Relaxed surfaces of ThTiO4 (I41/amd)

Miller indices refer to the conventional cell with roughly a = 7.4 Å, c = 6.5 Å. A slab's termination, or an adsorbate's site, needn't be the most stable one. Unless it was free, the lattice is the bulk crystal's, which may come from another functional.

A (100) slab (24 O, 6 Th and 6 Ti atoms), relaxed in r2SCAN:
36
Lattice="6.6779 0 0 0 7.3195 0 0 0 25.6194" pbc="T T F"
O 0.521 1.83 7.928
O 6.157 5.49 7.928
O 4.588 0.495 9.042
O 4.588 3.165 9.042
O 2.09 4.154 9.042
O 2.09 6.825 9.042
Ti 5.858 1.83 9.081
Ti 0.82 5.49 9.081
Th 2.427 1.83 9.198
Th 4.251 5.49 9.198
O 0.359 1.83 10.511
O 6.319 5.49 10.511
O 2.933 1.83 11.464
O 3.745 5.49 11.464
O 5.378 0.49 12.81
Th 0.803 1.83 12.81
Ti 4.159 1.83 12.81
O 5.378 3.17 12.81
O 1.3 4.15 12.81
Ti 2.518 5.49 12.81
Th 5.875 5.49 12.81
O 1.3 6.83 12.81
O 2.933 1.83 14.155
O 3.745 5.49 14.155
O 0.359 1.83 15.108
O 6.319 5.49 15.108
Th 2.427 1.83 16.422
Th 4.251 5.49 16.422
Ti 5.858 1.83 16.539
Ti 0.82 5.49 16.539
O 4.588 0.495 16.577
O 4.588 3.165 16.577
O 2.09 4.154 16.577
O 2.09 6.825 16.577
O 0.521 1.83 17.692
O 6.157 5.49 17.692

A (310) slab (40 O, 10 Th and 10 Ti atoms), relaxed in r2SCAN:
60
Lattice="6.6779 0 0 -3.3389 11.5732 0 0 0 28.5782" pbc="T T F"
O 2.682 10.773 7.907
O 2.222 0.429 8.523
Ti -2.547 10.995 8.974
O 3.801 7.075 9.082
Th 0.789 10.911 9.162
O -1.362 9.619 9.441
O 1.195 8.729 9.693
Ti 2.487 7.481 10.175
O 2.813 3.623 10.256
Th -0.961 7.506 10.289
O 2.988 11.48 10.366
O 1.23 6.202 10.569
O -1.257 5.26 10.869
O 3.725 0.106 11.286
Ti 4.15 4.016 11.341
Th 0.906 4.073 11.452
O 3.665 7.917 11.53
O 5.425 2.733 11.697
O 1.29 1.86 12.193
O -0.426 8.244 12.425
Th 5.855 0.592 12.532
Ti 2.503 0.568 12.564
O 2.98 4.498 12.686
O -2.061 10.875 12.998
O 2.026 9.934 13.271
O 0.403 4.791 13.59
Ti 0.812 8.667 13.699
Th 4.128 8.683 13.705
O 3.733 1.001 13.815
O 2.032 7.401 14.131
O 4.645 6.486 14.447
O 6.284 1.314 14.763
Ti -0.812 5.22 14.879
Th 2.55 5.204 14.873
O -0.403 9.097 14.988
O 4.652 3.953 15.307
O 2.061 3.013 15.58
O 3.698 9.39 15.892
Ti 0.836 1.747 16.014
Th 4.162 1.722 16.046
O 0.426 5.643 16.153
O 2.049 0.455 16.386
O 1.253 11.155 16.881
O 3.013 5.971 17.048
Th -0.906 9.815 17.126
Ti 2.527 9.872 17.237
O -0.386 2.209 17.292
O 1.257 8.628 17.709
O -1.23 7.686 18.009
O 3.69 2.408 18.212
Th 0.961 6.382 18.289
O -2.813 10.265 18.323
Ti 4.191 6.407 18.403
O -1.195 5.159 18.885
O 1.362 4.269 19.138
Th -0.789 2.977 19.417
O 2.876 6.813 19.496
Ti 2.547 2.893 19.604
O 1.117 1.885 20.055
O 3.996 3.115 20.671
